Relaxed crystal structures

HfTi2N2 (C2/m), relaxed in r2SCAN:
{"group": "C2/m", "cell": {"a": 9.431, "b": 4.454, "c": 6.027, "beta": 104.81}, "sites": [["Ti", "2a", 0, 0, 0], ["Ti", "2c", 0, 0, 0.5], ["Hf", "4i", 0.3299, 0, 0.6778], ["Ti", "4i", 0.3471, 0, 0.1887], ["N", "2b", 0, 0.5, 0], ["N", "2d", 0, 0.5, 0.5], ["N", "4i", 0.1669, 0, 0.325]]}
